Relaxed structures: Fd-3m LaPt2(110) on R-3m B6O(01-12)

2 cells of LaPt2(110) on 3 of B6O(01-12), with [1-10] along [2-1-10]; the film is strained by −1.4% and −2.6% in the plane and +2.3% along its normal. The learned potential PET-MAD placed the film on the substrate, for up to three pairs of terminations. DFT then relaxed up to 6 Å on each side of the interface, with the rest of the substrate held and the rest of the film rigid, and the same atoms of each slab alone.

The interface (180 B, 20 La, 30 O and 40 Pt atoms), relaxed in r2SCAN+rVV10:
270
Lattice="0 5.3727 0 -15.3913 0 0 0 0 46.08" pbc="T T F"
B -14.52 2.69 7.064
B -9.39 2.69 7.064
B -4.259 2.69 7.064
B -13.144 1.88 7.325
B -8.013 1.88 7.325
B -2.883 1.88 7.325
B -13.145 3.498 7.331
B -8.014 3.498 7.331
B -2.884 3.498 7.331
O -15.271 0.002 7.637
O -10.141 0.002 7.637
O -5.011 0.002 7.637
B -14.65 1.202 7.99
B -9.52 1.202 7.99
B -4.389 1.202 7.99
B -14.649 4.173 7.99
B -9.519 4.173 7.99
B -4.388 4.173 7.99
B -12.081 2.689 8.426
B -6.951 2.689 8.426
B -1.82 2.689 8.426
B -10.436 2.688 8.457
B -5.305 2.688 8.457
B -0.175 2.688 8.457
B -13.071 1.252 8.926
B -7.941 1.252 8.926
B -2.81 1.252 8.926
B -13.075 4.124 8.929
B -7.944 4.124 8.929
B -2.814 4.124 8.929
O -12.453 0 9.381
O -7.322 0 9.381
O -2.192 0 9.381
B -14.61 1.81 9.691
B -9.479 1.81 9.691
B -4.349 1.81 9.691
B -14.61 3.564 9.693
B -9.479 3.564 9.693
B -4.349 3.564 9.693
B -13.098 2.687 9.941
B -7.968 2.687 9.941
B -2.837 2.687 9.941
B -11.728 0 10.673
B -6.597 0 10.673
B -1.467 0 10.673
B -15.339 0.896 10.903
B -10.209 0.896 10.903
B -5.078 0.896 10.903
B -15.341 4.478 10.905
B -10.211 4.478 10.905
B -5.08 4.478 10.905
O -12.392 2.687 11.256
O -7.262 2.687 11.256
O -2.131 2.687 11.256
B -11.755 1.412 11.696
B -6.625 1.412 11.696
B -1.494 1.412 11.696
B -11.755 3.961 11.696
B -6.625 3.961 11.696
B -1.494 3.961 11.696
B -14.414 0 12.134
B -9.284 0 12.134
B -4.153 0 12.134
B -12.726 0 12.167
B -7.596 0 12.167
B -2.465 0 12.167
B -15.385 1.412 12.604
B -10.255 1.412 12.604
B -5.124 1.412 12.604
B -15.385 3.961 12.604
B -10.255 3.961 12.604
B -5.124 3.961 12.604
O -14.76 2.686 13.053
O -9.629 2.686 13.053
O -4.499 2.686 13.053
B -11.794 0.89 13.395
B -6.664 0.89 13.395
B -1.533 0.89 13.395
B -11.794 4.483 13.395
B -6.664 4.483 13.395
B -1.533 4.483 13.395
B -10.277 0 13.644
B -5.146 0 13.644
B -0.016 0 13.644
B -14.05 2.686 14.363
B -8.92 2.686 14.363
B -3.79 2.686 14.363
B -12.533 1.796 14.612
B -7.402 1.796 14.612
B -2.272 1.796 14.612
B -12.533 3.576 14.612
B -7.402 3.576 14.612
B -2.272 3.576 14.612
O -14.698 0 14.954
O -9.567 0 14.954
O -4.437 0 14.954
B -14.072 1.275 15.403
B -8.942 1.275 15.403
B -3.811 1.275 15.403
B -14.072 4.098 15.403
B -8.942 4.098 15.403
B -3.811 4.098 15.403
B -11.601 2.686 15.84
B -6.47 2.686 15.84
B -1.34 2.686 15.84
B -15.043 2.686 15.873
B -9.913 2.686 15.873
B -4.782 2.686 15.873
B -12.572 1.275 16.31
B -7.441 1.275 16.31
B -2.311 1.275 16.31
B -12.572 4.098 16.31
B -7.441 4.098 16.31
B -2.311 4.098 16.31
O -11.946 0 16.759
O -6.816 0 16.759
O -1.685 0 16.759
B -14.111 1.796 17.101
B -8.981 1.796 17.101
B -3.85 1.796 17.101
B -14.111 3.576 17.101
B -8.981 3.576 17.101
B -3.85 3.576 17.101
B -12.594 2.686 17.35
B -7.463 2.686 17.35
B -2.333 2.686 17.35
B -11.237 0 18.069
B -6.107 0 18.069
B -0.976 0 18.069
B -14.85 0.89 18.318
B -9.72 0.89 18.318
B -4.589 0.89 18.318
B -14.85 4.483 18.318
B -9.72 4.483 18.318
B -4.589 4.483 18.318
O -11.885 2.686 18.66
O -6.754 2.686 18.66
O -1.624 2.686 18.66
B -11.259 1.412 19.109
B -6.129 1.412 19.109
B -0.998 1.412 19.109
B -11.259 3.961 19.109
B -6.129 3.961 19.109
B -0.998 3.961 19.109
B -13.918 0 19.546
B -8.787 0 19.546
B -3.657 0 19.546
B -12.23 0 19.579
B -7.1 0 19.579
B -1.969 0 19.579
B -14.889 1.412 20.016
B -9.759 1.412 20.016
B -4.628 1.412 20.016
B -14.889 3.961 20.016
B -9.759 3.961 20.016
B -4.628 3.961 20.016
O -14.279 2.683 20.474
O -9.139 2.69 20.487
O -3.992 2.686 20.46
B -11.299 0.885 20.792
B -6.18 0.895 20.826
B -1.033 0.883 20.8
B -11.302 4.483 20.803
B -6.161 4.483 20.792
B -1.037 4.479 20.808
B -4.655 5.37 21.048
B -9.779 0.015 21.059
B -14.906 5.363 21.061
B -13.559 2.663 21.776
B -8.428 2.731 21.805
B -3.296 2.673 21.774
B -12.044 1.79 21.986
B -1.764 1.78 22.022
B -12.056 3.548 21.992
B -6.893 3.593 22.005
B -1.76 3.558 22.037
B -6.918 1.83 22.064
O -3.929 5.349 22.342
O -9.061 0.064 22.364
O -14.203 5.341 22.37
B -13.561 1.238 22.81
B -3.322 1.236 22.79
B -13.581 4.062 22.829
B -3.325 4.092 22.814
B -8.405 4.184 22.796
B -8.463 1.333 22.887
B -11.1 2.682 23.195
B -14.515 2.638 23.33
B -0.794 2.648 23.259
B -5.966 2.724 23.271
B -4.296 2.668 23.262
B -9.424 2.781 23.299
B -6.848 4.213 23.649
B -12.019 1.217 23.666
B -1.77 1.209 23.684
B -12.049 4.079 23.681
B -1.772 4.103 23.72
B -6.902 1.269 23.808
O -11.394 5.332 23.993
O -6.257 0.059 24.076
O -1.222 5.348 24.179
B -3.274 1.817 24.402
B -3.276 3.478 24.447
B -13.526 1.68 24.525
B -13.542 3.563 24.545
B -8.325 3.671 24.466
B -8.528 1.944 24.58
B -12.005 2.61 24.743
B -1.804 2.642 24.701
B -6.958 2.799 24.74
La -10.252 4.865 25.982
Pt -13.942 5.176 26.023
Pt -10.653 2.176 26.407
Pt -3.073 2.42 26.445
Pt -7.151 4.274 26.38
La -1.913 5.126 26.549
La -15.064 2.473 26.895
La -7.829 1.898 27.512
Pt -4.785 0.756 27.757
Pt -4.972 3.477 27.823
Pt -12.475 3.666 27.796
Pt -12.544 1.016 27.898
Pt -14.634 4.958 28.813
Pt -2.742 2.227 29.002
Pt -6.843 4.898 29.028
Pt -10.461 2.243 29.093
La -11.322 4.937 30.221
La -3.623 4.902 30.178
La -13.561 2.263 30.344
Pt -0.913 0.894 30.442
La -5.722 2.204 30.365
Pt -0.906 3.575 30.393
Pt -8.593 0.894 30.511
Pt -8.589 3.564 30.515
Pt -10.531 2.237 31.811
Pt -2.835 2.237 31.811
Pt -14.381 4.925 31.808
Pt -6.686 4.925 31.808
Pt -12.458 0.897 33.219
Pt -4.763 0.897 33.219
La -15.316 2.238 33.223
La -7.62 2.238 33.223
Pt -12.455 3.584 33.219
Pt -4.759 3.584 33.219
La -9.597 4.927 33.221
La -1.901 4.927 33.221
Pt -10.511 2.239 34.62
Pt -2.815 2.239 34.62
Pt -14.401 4.925 34.619
Pt -6.706 4.925 34.619
La -13.522 2.238 35.97
La -5.826 2.238 35.97
La -11.401 4.924 35.972
La -3.705 4.924 35.972
Pt -8.614 0.892 36.085
Pt -0.918 0.892 36.085
Pt -8.604 3.578 36.085
Pt -0.908 3.578 36.085
Pt -10.235 2.24 37.778
Pt -2.539 2.24 37.778
Pt -14.706 4.929 37.808
Pt -7.01 4.929 37.808
Pt -12.463 0.896 38.457
Pt -4.767 0.896 38.457
Pt -12.467 3.582 38.456
Pt -4.771 3.582 38.456
La -15.123 2.244 39.037
La -7.428 2.244 39.037
La -9.824 4.927 39.045
La -2.129 4.927 39.045

The strained slab of Fd-3m LaPt2(110) alone (20 La and 40 Pt atoms), relaxed in r2SCAN+rVV10:
60
Lattice="0 5.3727 0 -15.3913 0 0 0 0 26.88" pbc="T T F"
La -14.752 2.248 6.819
La -7.056 2.248 6.819
Pt -14.314 4.934 7.325
Pt -6.619 4.934 7.325
Pt -9.951 2.248 7.489
Pt -2.256 2.249 7.489
La -9.355 4.933 8.423
La -1.659 4.934 8.423
Pt -12.324 0.904 8.637
Pt -4.63 0.906 8.636
Pt -12.327 3.584 8.635
Pt -4.629 3.586 8.636
Pt -14.313 4.93 10.012
Pt -6.617 4.93 10.011
Pt -10.506 2.246 10.091
Pt -2.81 2.245 10.091
La -13.594 2.244 11.073
La -5.898 2.244 11.073
Pt -8.595 0.89 11.429
Pt -0.899 0.89 11.43
Pt -8.594 3.598 11.431
Pt -0.899 3.598 11.431
La -11.444 4.93 11.357
La -3.749 4.93 11.357
Pt -10.495 2.242 12.785
Pt -2.8 2.242 12.785
Pt -14.346 4.931 12.783
Pt -6.65 4.931 12.783
Pt -12.423 0.902 14.194
Pt -4.727 0.902 14.194
La -15.281 2.244 14.198
La -7.585 2.244 14.198
Pt -12.419 3.589 14.193
Pt -4.724 3.589 14.193
La -9.562 4.933 14.196
La -1.866 4.933 14.196
Pt -10.476 2.244 15.595
Pt -2.78 2.244 15.595
Pt -14.366 4.93 15.594
Pt -6.67 4.93 15.594
La -13.487 2.243 16.945
La -5.791 2.243 16.945
La -11.366 4.929 16.947
La -3.67 4.929 16.947
Pt -8.579 0.897 17.06
Pt -0.883 0.897 17.06
Pt -8.568 3.583 17.06
Pt -0.873 3.583 17.06
Pt -10.2 2.246 18.753
Pt -2.504 2.246 18.753
Pt -14.671 4.934 18.783
Pt -6.975 4.934 18.783
Pt -12.427 0.902 19.432
Pt -4.732 0.902 19.432
Pt -12.432 3.587 19.431
Pt -4.736 3.587 19.431
La -15.088 2.249 20.012
La -7.393 2.249 20.012
La -9.789 4.932 20.02
La -2.093 4.932 20.02

The interface (180 B, 20 La, 30 O and 40 Pt atoms), relaxed in r2SCAN+rVV10:
270
Lattice="0 5.3727 0 -15.3913 0 0 0 0 46.08" pbc="T T F"
B -14.52 2.69 6.924
B -9.39 2.69 6.924
B -4.259 2.69 6.924
B -13.144 1.88 7.186
B -8.013 1.88 7.186
B -2.883 1.88 7.186
B -13.145 3.498 7.191
B -8.014 3.498 7.191
B -2.884 3.498 7.191
O -15.271 0.002 7.497
O -10.141 0.002 7.497
O -5.011 0.002 7.497
B -14.65 1.202 7.85
B -9.52 1.202 7.85
B -4.389 1.202 7.85
B -14.649 4.173 7.851
B -9.519 4.173 7.851
B -4.388 4.173 7.851
B -12.081 2.689 8.286
B -10.436 2.688 8.318
B -6.951 2.689 8.286
B -5.305 2.688 8.318
B -1.82 2.689 8.286
B -0.175 2.688 8.318
B -13.071 1.252 8.786
B -7.941 1.252 8.786
B -2.81 1.252 8.786
B -13.075 4.124 8.79
B -7.944 4.124 8.79
B -2.814 4.124 8.79
O -12.453 0 9.242
O -7.322 0 9.242
O -2.192 0 9.242
B -14.61 1.81 9.552
B -9.479 1.81 9.552
B -4.349 1.81 9.552
B -14.61 3.564 9.554
B -9.479 3.564 9.554
B -4.349 3.564 9.554
B -13.098 2.687 9.802
B -7.968 2.687 9.802
B -2.837 2.687 9.802
B -11.728 0 10.534
B -6.597 0 10.534
B -1.467 0 10.534
B -15.339 0.896 10.764
B -10.209 0.896 10.764
B -5.078 0.896 10.764
B -15.341 4.478 10.765
B -10.211 4.478 10.765
B -5.08 4.478 10.765
O -12.392 2.687 11.117
O -7.262 2.687 11.117
O -2.131 2.687 11.117
B -11.755 1.412 11.557
B -6.625 1.412 11.557
B -1.494 1.412 11.557
B -11.755 3.961 11.557
B -6.625 3.961 11.557
B -1.494 3.961 11.557
B -14.414 0 11.995
B -12.726 0 12.027
B -9.284 0 11.995
B -7.596 0 12.027
B -4.153 0 11.995
B -2.465 0 12.027
B -15.385 1.412 12.465
B -10.255 1.412 12.465
B -5.124 1.412 12.465
B -15.385 3.961 12.465
B -10.255 3.961 12.465
B -5.124 3.961 12.465
O -14.76 2.686 12.914
O -9.629 2.686 12.914
O -4.499 2.686 12.914
B -11.794 0.89 13.255
B -6.664 0.89 13.255
B -1.533 0.89 13.255
B -11.794 4.483 13.255
B -6.664 4.483 13.255
B -1.533 4.483 13.255
B -10.277 0 13.505
B -5.146 0 13.505
B -0.016 0 13.505
B -14.05 2.686 14.223
B -8.92 2.686 14.223
B -3.79 2.686 14.223
B -12.533 1.796 14.473
B -7.402 1.796 14.473
B -2.272 1.796 14.473
B -12.533 3.576 14.473
B -7.402 3.576 14.473
B -2.272 3.576 14.473
O -14.698 0 14.814
O -9.567 0 14.814
O -4.437 0 14.814
B -14.072 1.275 15.263
B -8.942 1.275 15.263
B -3.811 1.275 15.263
B -14.072 4.098 15.263
B -8.942 4.098 15.263
B -3.811 4.098 15.263
B -15.043 2.686 15.733
B -11.601 2.686 15.701
B -9.913 2.686 15.733
B -6.47 2.686 15.701
B -4.782 2.686 15.733
B -1.34 2.686 15.701
B -12.572 1.275 16.171
B -7.441 1.275 16.171
B -2.311 1.275 16.171
B -12.572 4.098 16.171
B -7.441 4.098 16.171
B -2.311 4.098 16.171
O -11.946 0 16.62
O -6.816 0 16.62
O -1.685 0 16.62
B -14.111 1.796 16.961
B -8.981 1.796 16.961
B -3.85 1.796 16.961
B -14.111 3.576 16.961
B -8.981 3.576 16.961
B -3.85 3.576 16.961
B -12.594 2.686 17.211
B -7.463 2.686 17.211
B -2.333 2.686 17.211
B -11.237 0 17.93
B -6.107 0 17.93
B -0.976 0 17.93
B -14.85 0.89 18.179
B -9.72 0.89 18.179
B -4.589 0.89 18.179
B -14.85 4.483 18.179
B -9.72 4.483 18.179
B -4.589 4.483 18.179
O -11.885 2.686 18.52
O -6.754 2.686 18.52
O -1.624 2.686 18.52
B -11.259 1.412 18.969
B -6.129 1.412 18.969
B -0.998 1.412 18.969
B -11.259 3.961 18.969
B -6.129 3.961 18.969
B -0.998 3.961 18.969
B -13.918 0 19.407
B -12.23 0 19.44
B -8.787 0 19.407
B -7.1 0 19.44
B -3.657 0 19.407
B -1.969 0 19.44
B -14.889 1.412 19.877
B -9.759 1.412 19.877
B -4.628 1.412 19.877
B -14.889 3.961 19.877
B -9.759 3.961 19.877
B -4.628 3.961 19.877
O -9.128 2.684 20.317
O -4.015 2.687 20.337
O -14.276 2.685 20.35
B -1.032 4.488 20.634
B -11.304 0.886 20.674
B -6.165 0.89 20.674
B -1.039 0.885 20.657
B -11.305 4.476 20.676
B -6.166 4.484 20.673
B -4.646 0.006 20.919
B -14.907 5.37 20.923
B -9.783 5.371 20.914
B -8.428 2.679 21.625
B -3.298 2.702 21.637
B -13.562 2.674 21.667
B -1.772 1.82 21.849
B -1.763 3.566 21.802
B -12.054 1.787 21.897
B -6.9 1.807 21.895
B -12.053 3.556 21.899
B -6.91 3.562 21.882
O -3.917 0.021 22.224
O -14.194 5.356 22.231
O -9.065 5.367 22.209
B -3.261 4.131 22.645
B -13.591 1.251 22.712
B -8.449 1.271 22.659
B -3.287 1.296 22.693
B -13.59 4.087 22.722
B -8.468 4.086 22.653
B -0.789 2.703 23.018
B -11.121 2.662 23.128
B -9.443 2.665 23.14
B -14.527 2.672 23.163
B -5.968 2.699 23.167
B -4.265 2.717 23.198
B -1.678 4.172 23.425
B -1.693 1.242 23.541
B -12.059 1.234 23.598
B -6.933 1.269 23.589
B -12.06 4.088 23.597
B -6.959 4.105 23.554
O -1.065 0.019 23.793
O -11.447 5.346 23.944
O -6.326 5.365 23.883
B -8.481 1.74 24.346
B -8.491 3.574 24.336
B -3.131 3.553 24.305
B -13.597 1.792 24.446
B -3.232 1.815 24.367
B -1.703 2.746 24.467
B -13.586 3.514 24.465
B -12.024 2.656 24.697
B -7.013 2.704 24.692
La -4.859 5.137 25.647
Pt -8.819 5.3 25.653
Pt -1.824 4.263 26.034
La -11.913 5.248 26.233
Pt -14.566 1.139 26.283
Pt -14.531 3.891 26.436
La -9.877 2.544 26.732
Pt -6.982 3.622 26.776
La -2.422 1.821 26.968
Pt -6.968 1.047 27.142
Pt -12.832 2.375 28.109
Pt -4.995 2.368 28.312
Pt -8.809 4.949 28.397
Pt -0.964 4.996 28.394
La -13.523 5.061 29.441
La -5.766 5.025 29.493
Pt -10.796 1.031 29.56
La -0.168 2.363 29.594
Pt -10.856 3.709 29.598
La -7.928 2.337 29.685
Pt -3.021 3.673 29.717
Pt -3.042 0.977 29.773
Pt -12.714 2.341 31.012
Pt -4.991 2.353 31.085
Pt -8.934 5.029 31.105
Pt -1.116 5.036 31.107
Pt -14.633 1.004 32.448
Pt -6.937 1.004 32.448
Pt -14.629 3.69 32.449
Pt -6.933 3.69 32.449
La -9.795 2.348 32.451
La -2.099 2.348 32.451
La -11.772 5.031 32.452
La -4.076 5.031 32.452
Pt -12.709 2.343 33.861
Pt -5.013 2.343 33.861
Pt -8.858 5.032 33.859
Pt -1.163 5.032 33.859
La -7.897 2.344 35.221
La -0.201 2.344 35.221
Pt -10.787 1.004 35.289
Pt -3.091 1.004 35.289
Pt -10.778 3.678 35.283
Pt -3.082 3.678 35.283
La -13.482 5.03 35.327
La -5.787 5.03 35.327
Pt -8.84 5.029 36.563
Pt -1.145 5.029 36.563
Pt -12.359 2.35 37.073
Pt -4.664 2.35 37.073
Pt -14.578 1.024 37.838
Pt -6.882 1.024 37.838
Pt -14.573 3.678 37.841
Pt -6.878 3.678 37.841
La -9.637 2.355 38.316
La -1.942 2.355 38.316
La -12.094 5.039 38.628
La -4.398 5.039 38.628
Pt -9.212 5.042 39.176
Pt -1.516 5.042 39.176

The strained slab of Fd-3m LaPt2(110) alone (20 La and 40 Pt atoms), relaxed in r2SCAN+rVV10:
60
Lattice="0 5.3727 0 -15.3913 0 0 0 0 26.88" pbc="T T F"
Pt -9.195 5.074 6.735
Pt -1.498 5.074 6.735
La -12.007 5.074 7.291
La -4.309 5.074 7.295
La -9.563 2.388 7.667
La -1.866 2.387 7.665
Pt -14.514 1.052 8.049
Pt -6.819 1.053 8.05
Pt -14.512 3.721 8.049
Pt -6.816 3.721 8.049
Pt -12.314 2.386 8.858
Pt -4.618 2.385 8.858
Pt -8.733 5.072 9.37
Pt -1.037 5.072 9.37
Pt -10.693 1.048 10.602
Pt -2.997 1.048 10.602
Pt -10.692 3.722 10.602
Pt -2.997 3.722 10.602
La -13.432 5.072 10.582
La -5.737 5.072 10.583
La -7.838 2.385 10.677
La -0.143 2.385 10.677
Pt -12.662 2.385 11.97
Pt -4.966 2.385 11.97
Pt -8.831 5.072 12.089
Pt -1.135 5.072 12.088
Pt -14.567 1.044 13.424
Pt -6.871 1.044 13.424
La -9.729 2.388 13.427
La -2.033 2.388 13.427
Pt -14.563 3.73 13.425
Pt -6.867 3.73 13.425
La -11.706 5.071 13.428
La -4.01 5.071 13.428
Pt -12.643 2.383 14.838
Pt -4.947 2.383 14.838
Pt -8.793 5.072 14.835
Pt -1.097 5.072 14.835
La -7.831 2.384 16.197
La -0.135 2.384 16.197
Pt -10.721 1.044 16.265
Pt -3.025 1.044 16.265
Pt -10.712 3.718 16.259
Pt -3.017 3.718 16.259
La -13.416 5.07 16.303
La -5.721 5.07 16.303
Pt -8.774 5.069 17.54
Pt -1.079 5.069 17.54
Pt -12.293 2.39 18.049
Pt -4.598 2.39 18.049
Pt -14.512 1.064 18.814
Pt -6.816 1.064 18.814
Pt -14.508 3.718 18.817
Pt -6.812 3.718 18.817
La -9.572 2.395 19.292
La -1.876 2.395 19.292
La -12.028 5.079 19.604
La -4.332 5.079 19.604
Pt -9.146 5.082 20.153
Pt -1.45 5.082 20.153

The interface (180 B, 20 La, 30 O and 40 Pt atoms), relaxed in r2SCAN+rVV10:
270
Lattice="0 5.3727 0 -15.3913 0 0 0 0 46.08" pbc="T T F"
B -14.52 2.69 7.097
B -9.39 2.69 7.097
B -4.259 2.69 7.097
B -13.144 1.88 7.358
B -8.013 1.88 7.358
B -2.883 1.88 7.358
B -13.145 3.498 7.363
B -8.014 3.498 7.363
B -2.884 3.498 7.363
O -15.271 0.002 7.67
O -10.141 0.002 7.67
O -5.011 0.002 7.67
B -14.65 1.202 8.023
B -9.52 1.202 8.023
B -4.389 1.202 8.023
B -14.649 4.173 8.023
B -9.519 4.173 8.023
B -4.388 4.173 8.023
B -12.081 2.689 8.458
B -10.436 2.688 8.49
B -6.951 2.689 8.458
B -5.305 2.688 8.49
B -1.82 2.689 8.458
B -0.175 2.688 8.49
B -13.071 1.252 8.959
B -7.941 1.252 8.959
B -2.81 1.252 8.959
B -13.075 4.124 8.962
B -7.944 4.124 8.962
B -2.814 4.124 8.962
O -12.453 0 9.414
O -7.322 0 9.414
O -2.192 0 9.414
B -14.61 1.81 9.724
B -9.479 1.81 9.724
B -4.349 1.81 9.724
B -14.61 3.564 9.726
B -9.479 3.564 9.726
B -4.349 3.564 9.726
B -13.098 2.687 9.974
B -7.968 2.687 9.974
B -2.837 2.687 9.974
B -11.728 0 10.706
B -6.597 0 10.706
B -1.467 0 10.706
B -15.339 0.896 10.936
B -10.209 0.896 10.936
B -5.078 0.896 10.936
B -15.341 4.478 10.938
B -10.211 4.478 10.938
B -5.08 4.478 10.938
O -12.392 2.687 11.289
O -7.262 2.687 11.289
O -2.131 2.687 11.289
B -11.755 1.412 11.729
B -6.625 1.412 11.729
B -1.494 1.412 11.729
B -11.755 3.961 11.729
B -6.625 3.961 11.729
B -1.494 3.961 11.729
B -14.414 0 12.167
B -12.726 0 12.2
B -9.284 0 12.167
B -7.596 0 12.2
B -4.153 0 12.167
B -2.465 0 12.2
B -15.385 1.412 12.637
B -10.255 1.412 12.637
B -5.124 1.412 12.637
B -15.385 3.961 12.637
B -10.255 3.961 12.637
B -5.124 3.961 12.637
O -14.76 2.686 13.086
O -9.629 2.686 13.086
O -4.499 2.686 13.086
B -11.794 0.89 13.427
B -6.664 0.89 13.427
B -1.533 0.89 13.427
B -11.794 4.483 13.427
B -6.664 4.483 13.427
B -1.533 4.483 13.427
B -10.277 0 13.677
B -5.146 0 13.677
B -0.016 0 13.677
B -14.05 2.686 14.396
B -8.92 2.686 14.396
B -3.79 2.686 14.396
B -12.533 1.796 14.645
B -7.402 1.796 14.645
B -2.272 1.796 14.645
B -12.533 3.576 14.645
B -7.402 3.576 14.645
B -2.272 3.576 14.645
O -14.698 0 14.986
O -9.567 0 14.986
O -4.437 0 14.986
B -14.072 1.275 15.435
B -8.942 1.275 15.435
B -3.811 1.275 15.435
B -14.072 4.098 15.435
B -8.942 4.098 15.435
B -3.811 4.098 15.435
B -15.043 2.686 15.906
B -11.601 2.686 15.873
B -9.913 2.686 15.906
B -6.47 2.686 15.873
B -4.782 2.686 15.906
B -1.34 2.686 15.873
B -12.572 1.275 16.343
B -7.441 1.275 16.343
B -2.311 1.275 16.343
B -12.572 4.098 16.343
B -7.441 4.098 16.343
B -2.311 4.098 16.343
O -11.946 0 16.792
O -6.816 0 16.792
O -1.685 0 16.792
B -14.111 1.796 17.134
B -8.981 1.796 17.134
B -3.85 1.796 17.134
B -14.111 3.576 17.134
B -8.981 3.576 17.134
B -3.85 3.576 17.134
B -12.594 2.686 17.383
B -7.463 2.686 17.383
B -2.333 2.686 17.383
B -11.237 0 18.102
B -6.107 0 18.102
B -0.976 0 18.102
B -14.85 0.89 18.351
B -9.72 0.89 18.351
B -4.589 0.89 18.351
B -14.85 4.483 18.351
B -9.72 4.483 18.351
B -4.589 4.483 18.351
O -11.885 2.686 18.693
O -6.754 2.686 18.693
O -1.624 2.686 18.693
B -11.259 1.412 19.142
B -6.129 1.412 19.142
B -0.998 1.412 19.142
B -11.259 3.961 19.142
B -6.129 3.961 19.142
B -0.998 3.961 19.142
B -13.918 0 19.579
B -12.23 0 19.612
B -8.787 0 19.579
B -7.1 0 19.612
B -3.657 0 19.579
B -1.969 0 19.612
B -14.889 1.412 20.049
B -9.759 1.412 20.049
B -4.628 1.412 20.049
B -14.889 3.961 20.049
B -9.759 3.961 20.049
B -4.628 3.961 20.049
O -14.274 2.687 20.525
O -9.146 2.684 20.494
O -3.989 2.689 20.491
B -11.302 0.886 20.837
B -6.166 0.881 20.808
B -11.303 4.481 20.835
B -6.169 4.48 20.822
B -1.039 0.896 20.863
B -1.035 4.487 20.859
B -14.908 0.002 21.096
B -4.655 0.004 21.079
B -9.774 5.364 21.096
B -13.584 2.686 21.844
B -8.414 2.664 21.79
B -3.286 2.707 21.807
B -12.04 1.81 22.044
B -6.91 1.78 21.985
B -6.911 3.545 22.004
B -12.036 3.556 22.043
B -1.782 1.814 22.107
B -1.779 3.593 22.104
O -14.198 0 22.416
O -3.942 0.027 22.372
O -9.039 5.343 22.389
B -8.394 1.238 22.83
B -8.395 4.067 22.846
B -3.353 4.135 22.847
B -13.579 1.265 22.879
B -3.361 1.297 22.859
B -13.572 4.107 22.876
B -5.949 2.655 23.149
B -4.31 2.72 23.235
B -11.041 2.677 23.279
B -9.345 2.655 23.319
B -14.569 2.691 23.436
B -0.9 2.708 23.409
B -11.999 1.248 23.698
B -6.827 1.17 23.654
B -11.99 4.119 23.698
B -6.823 4.104 23.713
B -1.888 1.282 23.822
B -1.876 4.146 23.813
O -6.202 5.326 23.991
O -11.35 5.372 23.982
O -1.273 0.031 24.239
B -13.466 1.812 24.539
B -8.304 1.775 24.513
B -8.336 3.519 24.527
B -13.46 3.566 24.536
B -3.518 1.881 24.561
B -3.489 3.61 24.561
B -6.724 2.573 24.674
B -12.013 2.685 24.779
B -1.986 2.719 24.906
La -10.007 0.042 25.879
Pt -5.046 1.555 26.183
Pt -4.723 4.32 26.295
La -2.137 0.054 26.439
Pt -12.621 1.396 26.573
La -15.301 2.71 26.607
Pt -12.63 4.017 26.566
La -7.821 2.867 26.989
Pt -3.12 2.648 27.934
Pt -14.498 0.02 27.995
Pt -6.668 0.1 28.076
Pt -10.729 2.73 28.107
La -11.543 0.043 29.264
La -3.892 0.005 29.303
Pt -1.081 1.365 29.319
Pt -1.09 4.046 29.311
La -5.782 2.706 29.42
Pt -8.735 1.385 29.452
La -13.534 2.717 29.452
Pt -8.76 4.115 29.475
Pt -14.585 0.028 30.802
Pt -6.82 0.026 30.835
Pt -2.93 2.708 30.806
Pt -10.637 2.718 30.86
La -9.743 0.029 32.186
La -2.048 0.029 32.186
Pt -12.605 1.371 32.184
Pt -4.909 1.371 32.184
La -7.767 2.712 32.187
La -0.071 2.712 32.187
Pt -12.601 4.058 32.183
Pt -4.905 4.058 32.183
Pt -14.525 0.025 33.596
Pt -6.829 0.025 33.596
Pt -10.68 2.713 33.594
Pt -2.984 2.713 33.594
Pt -8.757 1.368 34.953
Pt -1.062 1.368 34.953
Pt -8.753 4.054 34.953
Pt -1.058 4.054 34.953
La -11.539 0.026 35.083
La -3.844 0.026 35.083
La -13.678 2.713 35.085
La -5.982 2.713 35.085
Pt -14.575 0.024 36.339
Pt -6.88 0.024 36.339
Pt -10.636 2.712 36.331
Pt -2.94 2.712 36.331
Pt -12.603 1.374 37.667
Pt -4.907 1.374 37.667
Pt -12.603 4.06 37.669
Pt -4.907 4.06 37.669
La -9.971 0.037 38.555
La -2.276 0.037 38.555
La -15.231 2.722 38.575
La -7.535 2.722 38.575
Pt -14.7 0.035 38.978
Pt -7.005 0.035 38.978
Pt -10.501 2.723 38.968
Pt -2.806 2.723 38.968

The strained slab of Fd-3m LaPt2(110) alone (20 La and 40 Pt atoms), relaxed in r2SCAN+rVV10:
60
Lattice="0 5.3727 0 -15.3913 0 0 0 0 25.92" pbc="T T F"
La -15.25 2.672 6.711
La -7.555 2.672 6.711
La -9.98 5.359 6.707
La -2.284 5.359 6.707
Pt -12.613 1.329 7.241
Pt -4.918 1.329 7.241
Pt -12.611 4.016 7.241
Pt -4.915 4.016 7.241
Pt -10.411 2.67 7.978
Pt -2.716 2.67 7.978
Pt -14.814 5.357 7.969
Pt -7.119 5.357 7.969
Pt -8.762 1.323 9.613
Pt -1.067 1.323 9.613
Pt -8.756 4.009 9.612
Pt -1.061 4.009 9.612
La -13.658 2.668 9.744
La -5.962 2.668 9.744
La -11.557 5.354 9.744
La -3.862 5.354 9.744
Pt -10.66 2.67 11.073
Pt -2.964 2.67 11.073
Pt -14.554 5.355 11.074
Pt -6.858 5.355 11.074
Pt -12.608 1.327 12.471
Pt -4.912 1.327 12.471
La -7.769 2.669 12.475
La -0.074 2.669 12.475
Pt -12.604 4.014 12.47
Pt -4.908 4.014 12.47
La -9.746 5.358 12.473
La -2.05 5.358 12.473
Pt -10.682 2.669 13.882
Pt -2.987 2.669 13.882
Pt -14.528 5.354 13.884
Pt -6.832 5.354 13.884
Pt -8.76 1.324 15.24
Pt -1.065 1.324 15.24
Pt -8.756 4.011 15.241
Pt -1.06 4.011 15.241
La -13.681 2.669 15.372
La -5.985 2.669 15.372
La -11.542 5.355 15.37
La -3.847 5.355 15.37
Pt -10.639 2.668 16.619
Pt -2.943 2.668 16.619
Pt -14.578 5.353 16.627
Pt -6.883 5.353 16.627
Pt -12.605 1.33 17.954
Pt -4.91 1.33 17.954
Pt -12.606 4.016 17.956
Pt -4.91 4.016 17.956
La -9.974 5.366 18.842
La -2.278 5.366 18.842
La -15.234 2.679 18.862
La -7.538 2.679 18.862
Pt -10.504 2.679 19.255
Pt -2.809 2.679 19.255
Pt -14.703 5.364 19.266
Pt -7.008 5.364 19.266
